Relaxed structures from a DFT study of interstitial H in amorphous In-Ga-Zn oxide (In:Ga:Zn = 2:1:2)

They can include metastable forms and reference structures, such as a clean host or a free molecule. Learned potentials proposed many of the starting structures, and made any amorphous part.

A periodic cell (Ga14HIn28O91Zn28, charge -1), relaxed in r2SCAN:
162
Lattice="12.7584 0 0 0 12.7584 0 0 0 12.7584" pbc="T T T"
O 3.747 1.943 0.096
O 3.094 8.401 0.073
Zn 11.2 2.971 0.198
Zn 4.456 6.917 0.234
Zn 4.38 10.131 0.15
In 0.492 5.71 0.277
Ga 0.718 0.722 0.432
In 8.368 5.4 0.448
O 9.085 0.46 0.505
In 5.803 2.713 0.68
Zn 10.101 10.482 0.706
O 10.806 8.49 0.766
H 12.299 12.597 0.917
O 1.253 2.497 1.034
O 9.567 3.79 1.046
O 6.113 11.002 1.139
In 7.242 9.126 1.201
Zn 12.599 9.157 1.26
O 8.182 7.132 1.554
O 0.809 7.285 1.629
O 2.066 0.122 1.691
O 11.283 1.889 1.97
O 4.395 3.504 2.038
O 4.027 6.529 1.994
O 3.619 10.233 2.012
In 9.032 1.858 2.138
O 12.4 4.779 2.082
O 11.229 11.069 2.135
O 6.987 1.916 2.183
In 2.654 8.228 2.21
In 3.312 1.7 2.305
O 8.835 9.825 2.343
Ga 11.322 0.087 2.555
Zn 0.093 2.977 2.61
O 1.023 9.909 2.643
Ga 2.179 11.307 2.553
Zn 10.464 4.432 2.665
In 9.899 8.014 2.687
Ga 4.704 5.109 2.906
In 5.323 10.861 3.107
O 6.539 5.208 3.193
Zn 12.537 6.581 3.209
O 6.152 8.72 3.158
O 4.525 0.203 3.284
Zn 7.122 7.011 3.317
Zn 8.78 11.275 3.528
O 9.688 0.315 3.561
O 10.502 6.051 3.586
Zn 6.255 1.032 3.734
O 11.713 8.392 3.671
O 9.302 3.242 3.848
O 12.593 12.518 3.894
O 6.975 11.926 4.004
In 12.16 10.365 4.095
O 2.964 8.128 4.255
O 3.084 2.116 4.383
Zn 7.502 4.031 4.412
O 8.616 7.667 4.431
O 2.481 11.568 4.363
O 3.891 5.056 4.55
O 12.545 2.671 4.558
O 0.653 6.233 4.918
Ga 3.291 0.348 4.995
Zn 2.638 6.421 5.036
O 10.189 10.696 5.036
O 6.302 2.525 5.061
O 4.851 10.223 5.118
Ga 0.206 0.942 5.223
Zn 5.989 8.594 5.187
Ga 9.73 6.297 5.291
In 2.781 9.799 5.417
Zn 0.362 4.398 5.467
In 10.417 2.857 5.577
In 4.311 3.359 5.631
Zn 9.808 12.516 5.588
Zn 9.239 9.106 5.693
O 8.282 5.249 5.777
O 0.613 9.678 5.841
Zn 12.578 7.782 5.895
In 6.348 11.477 6.022
O 11.23 4.697 6.118
O 7.422 9.654 6.122
O 4.725 0.156 6.191
O 1.713 0.614 6.178
O 10.62 7.664 6.239
O 11.367 0.828 6.312
O 8.083 0.02 6.46
Zn 7.336 1.958 6.604
O 1.899 3.813 6.557
O 2.478 6.694 6.965
O 5.653 7.611 6.991
O 9.017 2.706 7.071
O 5.658 4.34 7.139
In 7.069 5.927 7.345
Zn 1.881 2.03 7.507
O 3.012 9.717 7.543
O 3.895 2.359 7.617
Ga 2.041 5.132 7.827
Ga 4.797 0.708 7.936
O 8.419 7.524 7.921
Zn 11.439 4.825 8.002
In 0.862 9.938 7.992
In 3.779 7.739 8.135
O 12.626 8.11 8.099
Ga 11.774 0.399 8.161
Zn 10.631 7.885 8.206
In 7.028 9.138 8.176
O 5.978 11.185 8.173
O 6.54 1.262 8.375
In 8.08 12.31 8.509
O 0.324 1.63 8.552
Ga 4.749 3.724 8.609
O 8.753 10.383 8.593
O 12.412 11.513 8.699
O 0.519 5.036 8.832
Zn 9.545 2.521 8.873
O 10.114 0.546 8.975
O 3.495 4.999 8.974
O 10.446 6.08 9.084
O 3.691 0.087 9.226
O 11.098 3.491 9.395
O 7.42 5.563 9.431
In 3.976 10.747 9.361
Zn 0.375 6.856 9.497
O 4.984 8.855 9.492
Ga 8.763 6.889 9.774
O 2.387 7.353 9.838
O 1.796 10.248 9.908
O 10.237 8.406 10.141
O 5.449 3.256 10.21
In 0.117 2.823 10.282
O 7.546 8.344 10.315
In 6.928 1.782 10.431
In 9.195 10.124 10.574
O 7.961 12.488 10.615
O 8.834 2.462 10.685
Zn 10.651 4.9 10.691
Zn 3.125 5.76 10.715
O 2.122 2.609 10.772
Zn 6.313 4.919 10.817
Ga 5.866 8.034 10.905
In 0.081 11.362 10.854
O 5.004 6.386 11.187
In 3.41 0.511 11.293
In 9.948 0.634 11.263
O 0.06 7.109 11.435
In 1.681 8.662 11.37
O 4.233 11.311 11.41
O 10.76 11.399 11.393
O 1.401 0.035 11.633
O 9.425 6.152 11.576
O 11.808 1.575 11.724
Zn 10.942 7.691 11.787
O 12.143 4.32 11.881
O 6.079 1.061 12.159
O 0.371 9.921 12.318
O 2.433 5.053 12.392
Ga 2.437 3.222 12.453
O 8.388 10.305 12.472
O 6.672 4.415 12.642
O 5.728 8.533 12.66
In 7.31 12.201 12.708

A periodic cell (Ga14HIn28O91Zn28, charge -1), relaxed in HSE06:
162
Lattice="12.7584 0 0 0 12.7584 0 0 0 12.7584" pbc="T T T"
O 3.756 1.92 0.082
O 3.085 8.422 0.076
Zn 11.191 2.959 0.198
Zn 4.468 6.958 0.242
Zn 4.384 10.161 0.154
In 0.499 5.697 0.275
In 8.384 5.402 0.429
O 9.078 0.47 0.51
Ga 0.753 0.692 0.483
In 5.831 2.728 0.69
Zn 10.103 10.474 0.706
O 10.805 8.49 0.767
H 12.289 12.617 0.924
O 1.269 2.472 1.054
O 9.563 3.8 1.05
O 6.125 11.012 1.143
In 7.243 9.135 1.195
Zn 12.61 9.135 1.251
O 8.183 7.13 1.53
O 0.821 7.271 1.625
O 2.097 0.11 1.713
O 11.274 1.889 1.978
O 4.394 3.501 2.008
O 4.02 6.528 1.989
O 3.633 10.225 2.026
In 9.033 1.869 2.14
O 12.405 4.776 2.079
O 11.216 11.09 2.137
O 6.998 1.952 2.211
In 2.654 8.224 2.208
In 3.353 1.683 2.301
O 8.831 9.821 2.333
Ga 11.301 0.096 2.578
Zn 0.094 2.973 2.608
O 1.024 9.918 2.628
Ga 2.201 11.295 2.571
Zn 10.47 4.436 2.667
In 9.894 8.018 2.676
Ga 4.689 5.101 2.896
In 5.338 10.855 3.109
O 6.513 5.211 3.214
Zn 12.538 6.582 3.21
O 6.162 8.723 3.15
O 4.541 0.191 3.281
Zn 7.124 7.007 3.282
Zn 8.782 11.274 3.525
O 9.672 0.327 3.568
O 10.494 6.065 3.577
O 11.707 8.404 3.648
Zn 6.267 1.028 3.741
O 9.31 3.249 3.853
O 12.581 12.515 3.9
O 6.974 11.915 4.018
In 12.158 10.367 4.076
O 2.941 8.137 4.25
O 3.135 2.109 4.373
Zn 7.502 4.037 4.419
O 8.611 7.672 4.411
O 2.492 11.568 4.374
O 3.868 5.034 4.531
O 12.54 2.667 4.559
O 0.654 6.244 4.924
Ga 3.3 0.351 4.999
Zn 2.643 6.425 5.039
O 10.192 10.7 5.021
O 6.311 2.523 5.085
O 4.853 10.218 5.113
Ga 0.195 0.94 5.223
Zn 6.009 8.61 5.191
Ga 9.715 6.312 5.276
In 2.782 9.799 5.414
Zn 0.358 4.405 5.474
In 10.421 2.869 5.571
In 4.333 3.366 5.624
Zn 9.809 12.512 5.599
Zn 9.244 9.11 5.677
O 8.273 5.272 5.784
O 0.612 9.691 5.833
Zn 12.567 7.801 5.883
In 6.343 11.465 6.031
O 11.233 4.686 6.119
O 7.432 9.659 6.127
O 4.725 0.135 6.199
O 1.713 0.636 6.156
O 10.613 7.665 6.226
O 11.371 0.821 6.317
O 8.08 12.753 6.477
Zn 7.356 1.926 6.612
O 1.888 3.821 6.565
O 2.54 6.679 6.975
O 5.665 7.631 7.023
O 9.035 2.688 7.056
O 5.629 4.384 7.138
In 7.069 5.939 7.357
Zn 1.868 2.043 7.491
O 2.998 9.729 7.533
O 3.908 2.362 7.596
Ga 2.051 5.135 7.832
Ga 4.792 0.716 7.93
O 8.424 7.527 7.926
Zn 11.447 4.835 8.003
In 0.86 9.947 7.985
In 3.779 7.781 8.133
O 12.616 8.139 8.1
Ga 11.773 0.389 8.164
Zn 10.624 7.882 8.203
In 7.044 9.138 8.174
O 5.987 11.158 8.173
O 6.534 1.242 8.382
In 8.067 12.295 8.52
O 0.325 1.614 8.561
Ga 4.747 3.724 8.599
O 8.75 10.385 8.612
O 12.423 11.51 8.705
O 0.514 5.081 8.798
Zn 9.57 2.509 8.865
O 10.112 0.53 8.968
O 3.453 4.928 9.014
O 10.445 6.087 9.084
O 3.697 0.086 9.222
O 11.117 3.492 9.39
O 7.416 5.58 9.43
In 3.968 10.758 9.379
Zn 0.385 6.876 9.488
O 4.945 8.873 9.516
Ga 8.764 6.892 9.777
O 2.394 7.356 9.838
O 1.793 10.241 9.903
O 5.477 3.258 10.183
O 10.214 8.403 10.152
In 0.088 2.768 10.304
O 7.524 8.346 10.295
In 6.924 1.774 10.43
In 9.19 10.12 10.58
O 7.947 12.482 10.616
O 8.823 2.437 10.658
Zn 10.687 4.915 10.682
Zn 3.131 5.764 10.721
O 2.085 2.544 10.809
Zn 6.308 4.922 10.816
Ga 5.853 8.045 10.899
In 0.06 11.342 10.853
O 5.005 6.397 11.196
In 3.335 0.52 11.269
In 9.924 0.624 11.257
O 0.07 7.094 11.44
In 1.689 8.66 11.363
O 4.196 11.345 11.416
O 10.747 11.398 11.377
O 9.434 6.147 11.571
O 1.361 0.003 11.659
O 11.753 1.569 11.708
Zn 10.957 7.697 11.782
O 12.151 4.305 11.889
O 6.146 1.099 12.192
O 0.34 9.882 12.282
O 2.415 5.022 12.383
Ga 2.438 3.198 12.467
O 8.384 10.311 12.468
O 6.69 4.422 12.642
O 5.731 8.556 12.652
In 7.321 12.207 12.713

A periodic cell (Ga14In28O91Zn28), relaxed in r2SCAN:
161
Lattice="12.7584 0 0 0 12.7584 0 0 0 12.7584" pbc="T T T"
O 3.771 1.792 0.098
O 3.089 8.378 0.083
Zn 4.353 10.138 0.135
Zn 11.157 2.986 0.154
Zn 4.473 6.916 0.238
In 0.551 5.618 0.294
O 9.108 0.411 0.542
Ga 0.511 0.931 0.475
In 8.414 5.339 0.457
Zn 10.108 10.481 0.644
In 5.793 2.711 0.735
O 10.749 8.456 0.713
O 1.381 2.602 1.039
O 9.609 3.655 1.1
O 6.097 10.985 1.14
In 7.234 9.127 1.196
Zn 12.53 9.136 1.321
O 8.144 7.093 1.534
O 0.814 7.189 1.642
O 11.83 1.451 1.725
O 1.697 0.167 1.85
O 11.46 11.095 1.854
O 4.292 3.509 1.957
O 4.043 6.524 2
O 3.555 10.274 1.971
In 8.959 1.771 2.144
O 12.364 4.672 2.087
In 2.634 8.206 2.213
In 3.212 1.657 2.261
O 6.957 2.03 2.313
O 8.876 9.861 2.297
Ga 2.086 11.299 2.544
Zn 0.181 2.916 2.636
In 9.845 7.981 2.615
Zn 10.491 4.369 2.731
O 1.035 9.819 2.687
Ga 11.332 12.684 2.666
Ga 4.67 5.063 2.896
O 6.158 8.723 3.137
In 5.26 10.858 3.087
O 4.467 0.182 3.202
O 6.515 5.163 3.167
Zn 12.515 6.545 3.223
Zn 7.058 6.975 3.276
O 9.703 0.278 3.523
O 11.676 8.377 3.495
Zn 8.701 11.244 3.548
O 10.47 6.035 3.566
Zn 6.16 1.023 3.763
O 9.363 3.137 3.836
O 6.931 11.921 3.989
O 12.49 12.329 4.075
In 12.189 10.22 4.192
O 3.041 2.076 4.348
Zn 7.483 3.954 4.349
O 2.986 8.082 4.261
O 8.565 7.673 4.403
O 2.468 11.522 4.354
O 12.539 2.56 4.531
O 3.894 4.99 4.558
O 0.657 6.145 4.913
Ga 3.25 0.321 4.981
Zn 2.651 6.369 5.026
O 10.149 10.66 4.998
O 6.28 2.507 5.072
O 4.845 10.193 5.111
Ga 9.676 6.326 5.241
Zn 5.988 8.573 5.169
Ga 0.181 0.866 5.275
In 2.779 9.759 5.414
Zn 0.422 4.274 5.467
In 10.393 2.816 5.638
Zn 9.799 12.459 5.64
In 4.263 3.278 5.66
O 8.308 5.183 5.717
Zn 9.205 9.085 5.674
O 0.62 9.545 5.878
In 6.319 11.48 6.011
O 4.724 0.196 6.117
Zn 12.675 7.594 6.051
O 1.702 0.548 6.196
O 11.333 4.576 6.153
O 10.648 7.638 6.184
O 7.385 9.642 6.165
O 11.336 0.8 6.366
O 8.066 0.008 6.471
O 1.957 3.698 6.565
Zn 7.267 2.014 6.665
O 2.471 6.621 6.969
O 5.682 7.528 6.987
O 8.982 2.706 7.122
O 5.712 4.223 7.165
In 7.111 5.796 7.34
O 2.997 9.66 7.549
Zn 1.966 1.875 7.597
O 3.938 2.252 7.653
Ga 2.099 5.028 7.821
O 8.468 7.414 7.895
Ga 4.844 0.513 7.967
Zn 11.496 4.73 8.023
In 0.85 9.866 8.02
In 3.799 7.695 8.111
O 12.65 7.995 8.103
Ga 11.772 0.344 8.21
Zn 10.636 7.787 8.17
In 7.043 8.969 8.162
O 5.787 11.467 8.151
O 6.54 1.313 8.434
In 8.012 12.336 8.532
O 0.363 1.528 8.615
Ga 4.793 3.604 8.634
O 8.57 10.37 8.63
O 12.37 11.426 8.715
Zn 9.542 2.49 8.907
O 0.592 4.907 8.866
O 10.11 0.51 9.012
O 3.553 4.924 8.959
O 10.501 6.009 9.083
O 3.516 0.052 9.179
O 11.13 3.413 9.423
O 7.481 5.461 9.428
O 5.07 8.881 9.426
In 3.912 10.726 9.361
Zn 0.433 6.743 9.495
Ga 8.806 6.79 9.785
O 2.44 7.326 9.816
O 1.764 10.194 9.937
O 10.255 8.361 10.099
In 0.169 2.806 10.281
O 5.443 3.249 10.287
O 7.577 8.235 10.304
In 6.954 1.812 10.496
In 9.16 10.043 10.558
O 7.943 12.501 10.632
O 8.893 2.448 10.745
Zn 10.696 4.852 10.696
Zn 3.195 5.734 10.676
O 2.14 2.45 10.834
Zn 6.338 4.911 10.835
Ga 5.88 8.037 10.894
In 0.021 11.255 10.889
O 5.04 6.387 11.184
In 3.175 0.453 11.251
In 9.938 0.595 11.276
O 0.108 6.989 11.417
In 1.675 8.579 11.38
O 4.151 11.318 11.398
O 10.705 11.356 11.386
O 9.472 6.077 11.586
Zn 11.047 7.713 11.745
O 11.85 1.524 11.814
O 12.2 4.257 11.869
O 1.228 12.655 11.875
O 6.23 1.112 12.271
O 2.494 5.011 12.329
O 0.231 9.724 12.262
O 8.352 10.271 12.444
Ga 2.588 3.193 12.457
O 5.715 8.558 12.634
O 6.712 4.385 12.658
In 7.309 12.16 12.703

A periodic cell (Ga14HIn28O91Zn28, charge +1), relaxed in r2SCAN:
162
Lattice="12.7584 0 0 0 12.7584 0 0 0 12.7584" pbc="T T T"
O 3.141 8.396 0.122
O 3.715 1.872 0.172
Zn 11.262 2.892 0.232
Zn 4.525 6.907 0.222
Zn 4.414 10.107 0.161
In 0.569 5.668 0.324
In 8.359 5.371 0.442
Ga 0.572 11.839 0.373
O 9.039 0.471 0.469
Zn 10.148 10.623 0.603
In 5.77 2.643 0.655
O 10.777 8.592 0.679
O 9.571 3.778 1.041
O 6.058 11.022 1.135
In 7.283 9.182 1.209
O 11.684 11.769 1.259
Zn 12.576 8.958 1.425
O 1.602 2.859 1.489
O 8.194 7.156 1.512
O 1.816 12.619 1.534
O 0.903 7.254 1.679
O 11.364 1.966 1.994
O 4.102 6.498 1.976
O 6.985 1.71 2.058
In 9.028 1.866 2.094
O 12.336 4.866 2.085
O 3.631 10.182 2.062
O 4.545 3.388 2.164
O 9.025 9.991 2.243
In 3.17 1.718 2.313
In 2.742 8.174 2.253
Ga 11.398 0.22 2.584
In 9.872 8.032 2.611
Zn 0.139 3.089 2.668
Zn 10.44 4.464 2.66
O 0.995 9.956 2.693
Ga 2.253 11.276 2.672
Ga 4.748 5.059 2.887
O 6.258 8.776 3.119
In 5.323 10.873 3.105
O 4.382 0.172 3.239
O 6.585 5.213 3.175
Zn 12.52 6.588 3.25
Zn 7.149 7.004 3.286
O 11.722 8.502 3.396
O 9.735 0.272 3.466
Zn 8.701 11.338 3.496
Zn 6.132 1.072 3.649
O 10.511 6.091 3.602
O 9.295 3.222 3.831
O 12.563 12.468 3.933
O 6.935 11.982 3.985
O 3.079 8.109 4.286
In 12.319 10.297 4.273
O 3.044 2.092 4.43
Zn 7.52 4.027 4.396
O 8.643 7.719 4.39
O 3.909 5.053 4.528
O 2.466 11.513 4.481
O 12.49 2.702 4.603
O 0.671 6.259 4.944
Ga 3.236 0.343 5.048
O 6.307 2.503 5.019
O 10.308 10.71 4.958
Zn 2.678 6.408 5.05
Zn 6.092 8.603 5.134
O 4.927 10.212 5.132
Ga 0.158 0.963 5.234
Ga 9.758 6.345 5.303
Zn 0.317 4.428 5.487
In 2.919 9.738 5.504
Zn 9.863 12.506 5.535
In 10.398 2.927 5.594
In 4.323 3.343 5.575
Zn 9.328 9.156 5.609
O 8.295 5.285 5.731
O 0.757 9.542 5.865
In 6.381 11.519 6.009
O 7.511 9.691 6.052
O 4.69 0.128 6.21
O 1.649 0.617 6.203
O 11.197 4.781 6.168
Zn 12.703 7.626 6.154
O 10.66 7.727 6.247
O 11.327 0.863 6.3
O 8.148 12.744 6.437
Zn 7.356 1.926 6.563
O 1.838 3.878 6.582
O 5.688 7.609 6.943
O 2.478 6.809 6.973
O 8.994 2.743 7.067
O 5.623 4.327 7.081
In 7.038 5.875 7.274
Zn 1.79 2.096 7.47
O 3.815 2.413 7.594
O 3.107 9.77 7.699
Ga 2.026 5.221 7.812
Ga 4.738 0.815 7.906
In 0.937 9.943 7.944
O 8.418 7.434 7.97
In 7.074 9.075 8.043
Ga 11.739 0.353 8.126
Zn 11.468 4.906 8.06
O 12.658 8.109 8.12
O 6.099 11.117 8.135
In 3.849 7.716 8.215
O 6.518 1.238 8.28
Zn 10.623 7.984 8.259
O 12.187 11.349 8.417
In 8.162 12.262 8.487
O 0.307 1.544 8.571
Ga 4.711 3.772 8.568
O 8.751 10.278 8.621
O 0.527 5.169 8.835
Zn 9.538 2.569 8.869
O 3.521 5.12 8.93
O 10.091 0.544 8.957
O 10.498 6.211 9.202
O 3.8 0.084 9.272
In 4.332 10.793 9.323
O 11.122 3.527 9.403
O 7.37 5.372 9.36
O 5.239 8.812 9.471
Zn 0.455 6.942 9.579
Ga 8.704 6.6 9.729
O 2.473 7.445 9.919
O 1.313 10.141 10.005
O 5.349 3.216 10.163
O 10.738 8.845 10.192
In 6.841 1.73 10.336
In 0.05 2.619 10.356
In 12.057 10.527 10.436
O 7.79 8.103 10.506
O 8.722 2.464 10.614
In 8.965 9.973 10.625
O 7.868 12.468 10.56
Zn 3.152 5.779 10.729
Zn 6.275 4.813 10.824
Zn 10.793 4.883 10.768
Ga 6.018 7.964 10.933
O 2.032 2.387 10.957
H 1.486 11.61 10.955
In 9.83 0.656 11.226
O 5.071 6.366 11.176
In 3.342 0.532 11.323
O 4.022 11.201 11.375
O 10.499 11.366 11.405
O 0.11 7.167 11.527
In 1.705 8.707 11.497
O 1.324 12.425 11.49
O 9.496 6.112 11.582
O 11.642 1.516 11.697
Zn 10.913 7.644 11.77
O 12.251 4.24 11.926
O 5.96 1.02 12.058
O 2.462 5.002 12.339
O 0.383 10.06 12.531
O 8.26 10.346 12.487
Ga 2.376 3.168 12.582
O 6.67 4.367 12.645
O 5.775 8.538 12.646
In 7.248 12.265 12.729

A periodic cell (Ga14HIn28O91Zn28, charge +1), relaxed in HSE06:
162
Lattice="12.7584 0 0 0 12.7584 0 0 0 12.7584" pbc="T T T"
O 3.734 1.846 0.142
O 3.126 8.417 0.127
Zn 11.251 2.893 0.23
Zn 4.528 6.949 0.233
Zn 4.409 10.127 0.162
In 0.572 5.655 0.326
In 8.385 5.377 0.424
Ga 0.56 11.804 0.38
O 9.023 0.484 0.477
Zn 10.151 10.599 0.597
In 5.81 2.669 0.665
O 10.777 8.581 0.685
O 9.575 3.792 1.05
O 6.071 11.029 1.135
In 7.278 9.185 1.207
O 11.673 11.762 1.258
Zn 12.58 8.94 1.434
O 1.627 2.813 1.5
O 8.199 7.152 1.496
O 1.817 12.584 1.506
O 0.912 7.241 1.679
O 11.362 1.959 1.992
O 4.099 6.517 1.982
O 7.006 1.831 2.131
In 9.039 1.877 2.1
O 4.521 3.426 2.094
O 12.357 4.853 2.09
O 3.638 10.179 2.072
O 9.012 9.981 2.236
In 3.218 1.723 2.302
In 2.739 8.176 2.259
Ga 11.389 0.214 2.577
In 9.87 8.036 2.607
Zn 0.155 3.068 2.659
Zn 10.46 4.461 2.667
O 0.994 9.958 2.701
Ga 2.255 11.271 2.668
Ga 4.731 5.066 2.884
O 6.261 8.78 3.112
In 5.326 10.879 3.099
O 4.402 0.18 3.215
O 6.555 5.22 3.209
Zn 12.526 6.583 3.255
Zn 7.15 7.002 3.256
O 11.715 8.508 3.393
O 9.732 0.273 3.461
Zn 8.702 11.34 3.482
O 10.509 6.102 3.591
Zn 6.15 1.075 3.664
O 9.315 3.23 3.84
O 12.548 12.46 3.929
O 6.931 11.976 3.989
O 3.05 8.128 4.291
In 12.315 10.295 4.267
O 3.111 2.097 4.42
Zn 7.524 4.028 4.397
O 8.64 7.72 4.373
O 3.882 5.036 4.516
O 2.486 11.531 4.469
O 12.491 2.693 4.602
O 10.306 10.707 4.944
Ga 3.252 0.356 5.046
O 0.673 6.267 4.955
O 6.317 2.507 5.052
Zn 2.685 6.42 5.063
Zn 6.092 8.624 5.131
O 4.921 10.222 5.121
Ga 0.15 0.955 5.224
Ga 9.743 6.353 5.286
Zn 0.321 4.429 5.496
In 2.913 9.762 5.494
Zn 9.867 12.5 5.539
In 10.412 2.933 5.589
In 4.35 3.357 5.58
Zn 9.322 9.156 5.596
O 8.287 5.303 5.745
O 0.755 9.571 5.864
In 6.378 11.515 6.009
Zn 12.684 7.643 6.14
O 7.507 9.696 6.054
O 4.694 0.116 6.214
O 1.655 0.638 6.172
O 11.203 4.768 6.164
O 10.644 7.722 6.24
O 11.336 0.849 6.302
O 8.147 12.72 6.451
Zn 7.379 1.904 6.578
O 1.824 3.877 6.601
O 2.532 6.786 6.994
O 5.686 7.626 6.96
O 9.024 2.719 7.055
O 5.592 4.372 7.091
In 7.03 5.891 7.282
Zn 1.79 2.092 7.462
O 3.833 2.408 7.579
O 3.093 9.789 7.696
Ga 2.034 5.214 7.826
Ga 4.747 0.814 7.904
In 0.931 9.947 7.943
O 8.4 7.449 7.984
In 7.066 9.082 8.035
Ga 11.742 0.346 8.126
Zn 11.47 4.909 8.056
O 12.65 8.127 8.104
O 6.088 11.111 8.128
In 3.842 7.763 8.216
O 6.522 1.224 8.292
Zn 10.617 7.97 8.254
O 12.197 11.347 8.421
In 8.161 12.257 8.496
O 0.312 1.528 8.581
Ga 4.706 3.764 8.569
O 8.72 10.278 8.645
O 0.515 5.212 8.808
Zn 9.567 2.549 8.864
O 10.095 0.522 8.955
O 3.476 5.042 8.978
O 10.477 6.206 9.192
O 3.808 0.092 9.276
In 4.347 10.814 9.33
O 11.142 3.523 9.396
O 7.358 5.391 9.357
O 5.234 8.83 9.478
Zn 0.472 6.967 9.564
Ga 8.695 6.603 9.731
O 2.485 7.451 9.922
O 1.273 10.106 10.01
O 5.381 3.214 10.147
O 10.728 8.843 10.195
In 6.847 1.727 10.342
In 0.029 2.587 10.366
In 12.036 10.519 10.424
O 7.785 8.093 10.527
O 8.728 2.437 10.593
In 8.958 9.954 10.63
O 7.858 12.462 10.559
Zn 3.154 5.78 10.741
Zn 6.265 4.82 10.824
Zn 10.818 4.891 10.752
Ga 6.012 7.97 10.932
O 1.991 2.351 10.99
H 1.451 11.566 10.956
In 9.813 0.643 11.23
O 5.068 6.378 11.19
In 3.261 0.518 11.311
O 4.007 11.222 11.368
O 10.488 11.357 11.393
O 0.118 7.156 11.528
In 1.692 8.695 11.505
O 1.278 12.383 11.476
O 9.51 6.11 11.576
O 11.607 1.518 11.691
Zn 10.921 7.643 11.771
O 12.248 4.237 11.933
O 6.056 1.067 12.11
O 2.443 4.978 12.341
O 0.373 10.037 12.535
O 8.257 10.339 12.483
Ga 2.392 3.147 12.596
O 6.701 4.382 12.64
O 5.773 8.562 12.639
In 7.262 12.252 12.719

A periodic cell (Ga14HIn28O91Zn28, charge +1), relaxed in r2SCAN:
162
Lattice="12.7584 0 0 0 12.7584 0 0 0 12.7584" pbc="T T T"
O 3.613 1.728 0.008
O 3.182 8.297 0.09
Zn 11.229 2.978 0.245
Zn 4.595 6.827 0.185
Zn 4.46 9.977 0.174
In 0.571 5.691 0.309
In 8.376 5.397 0.412
Ga 0.592 11.871 0.443
O 9.025 0.472 0.504
Zn 10.228 10.579 0.589
In 5.832 2.639 0.66
O 10.855 8.572 0.699
O 9.565 3.813 1.061
O 6.112 10.921 1.098
In 7.364 9.118 1.181
O 11.707 11.736 1.319
Zn 12.648 8.947 1.419
O 1.564 2.739 1.465
O 1.932 12.559 1.54
O 8.244 7.128 1.554
O 0.931 7.227 1.706
O 4.39 3.393 1.931
O 4.164 6.46 1.947
O 11.343 1.963 1.982
In 9.028 1.879 2.111
O 12.34 4.849 2.07
O 3.676 10.083 2.069
O 6.99 1.957 2.24
In 2.8 8.081 2.246
O 9.065 9.969 2.238
In 3.174 1.6 2.252
Ga 11.367 0.225 2.594
Zn 0.134 3.075 2.665
Zn 10.433 4.477 2.69
In 9.913 8.02 2.651
O 1.006 9.943 2.71
Ga 2.317 11.195 2.667
Ga 4.723 4.975 2.838
O 6.3 8.738 3.102
In 5.381 10.817 3.078
O 4.43 0.117 3.188
O 6.547 5.158 3.159
Zn 12.544 6.56 3.264
Zn 7.151 6.946 3.292
O 9.714 0.268 3.479
O 11.752 8.476 3.459
Zn 8.718 11.301 3.501
O 10.532 6.088 3.647
Zn 6.125 1.047 3.688
O 9.298 3.223 3.848
O 12.553 12.485 3.93
O 6.951 11.963 3.978
O 3.054 8.034 4.302
In 12.314 10.318 4.257
O 3.058 2.027 4.378
Zn 7.482 3.965 4.367
O 8.637 7.701 4.409
O 3.844 4.952 4.45
O 2.47 11.492 4.468
O 12.472 2.709 4.6
O 0.682 6.229 4.973
O 10.294 10.705 4.965
Ga 3.214 0.312 5.056
O 6.227 2.5 5.084
Zn 2.691 6.334 5.09
Zn 6.12 8.575 5.126
O 4.928 10.171 5.088
Ga 0.135 0.978 5.229
Ga 9.72 6.332 5.339
Zn 0.292 4.411 5.511
In 2.912 9.708 5.459
Zn 9.829 12.502 5.533
In 10.354 2.925 5.623
In 4.226 3.321 5.623
O 8.23 5.259 5.708
Zn 9.32 9.143 5.653
O 0.737 9.551 5.849
In 6.356 11.477 6.005
Zn 12.644 7.638 6.069
O 7.504 9.688 6.062
O 4.652 0.051 6.222
O 1.619 0.589 6.197
O 11.147 4.791 6.156
O 11.29 0.883 6.288
O 10.639 7.731 6.294
O 8.109 12.738 6.429
Zn 7.306 1.881 6.574
O 1.823 3.796 6.575
O 5.664 7.622 6.91
O 2.663 6.522 7.046
O 8.919 2.744 7.07
O 5.396 4.433 7.174
In 6.968 5.856 7.252
Zn 1.773 2.027 7.487
O 3.803 2.296 7.606
O 3.092 9.723 7.621
Ga 4.708 0.69 7.939
Ga 1.971 5.061 7.902
O 8.35 7.397 7.87
In 0.895 9.925 7.931
Zn 11.347 4.994 8.036
O 0.002 8.029 8.045
Ga 11.691 0.418 8.118
In 3.85 7.75 8.149
In 7.085 9.076 8.075
O 6.047 11.105 8.149
O 6.473 1.183 8.311
Zn 10.755 8.097 8.309
O 12.31 11.479 8.46
In 8.139 12.257 8.477
O 0.22 1.666 8.563
Ga 4.638 3.655 8.636
O 8.793 10.297 8.559
O 0.411 5.11 8.844
Zn 9.381 2.607 8.895
O 10.047 0.58 8.951
O 10.494 6.331 9.196
O 3.732 0.014 9.327
O 3.138 4.524 9.255
O 7.411 5.355 9.328
In 4.223 10.717 9.319
O 10.91 3.652 9.387
O 5.192 8.796 9.466
Ga 8.684 6.669 9.643
Zn 0.498 6.915 9.563
O 2.521 7.363 9.863
O 1.49 10.099 9.914
O 10.914 8.952 10.144
O 5.376 3.174 10.211
In 12.616 2.805 10.281
H 2.409 3.265 10.267
O 7.773 8.211 10.34
In 6.759 1.611 10.388
O 8.611 2.425 10.639
In 9.176 10.041 10.554
In 12.483 11.047 10.578
O 7.871 12.399 10.57
Zn 6.368 4.759 10.795
Zn 10.721 5.021 10.773
Zn 3.198 5.784 10.76
O 1.921 2.636 10.856
Ga 6.044 7.948 10.885
O 5.117 6.322 11.102
In 9.804 0.684 11.241
In 3.074 0.211 11.387
O 3.967 11.046 11.406
O 10.631 11.448 11.394
O 0.187 7.186 11.509
In 1.772 8.727 11.451
O 1.012 12.581 11.548
O 11.547 1.676 11.647
O 9.431 6.232 11.557
Zn 11.015 7.785 11.704
O 12.182 4.342 11.898
O 6.064 0.977 12.213
O 2.477 4.984 12.383
O 8.392 10.271 12.442
O 5.853 8.443 12.629
O 0.514 10.078 12.567
Ga 2.431 3.166 12.656
O 6.667 4.401 12.654
In 7.322 12.148 12.71
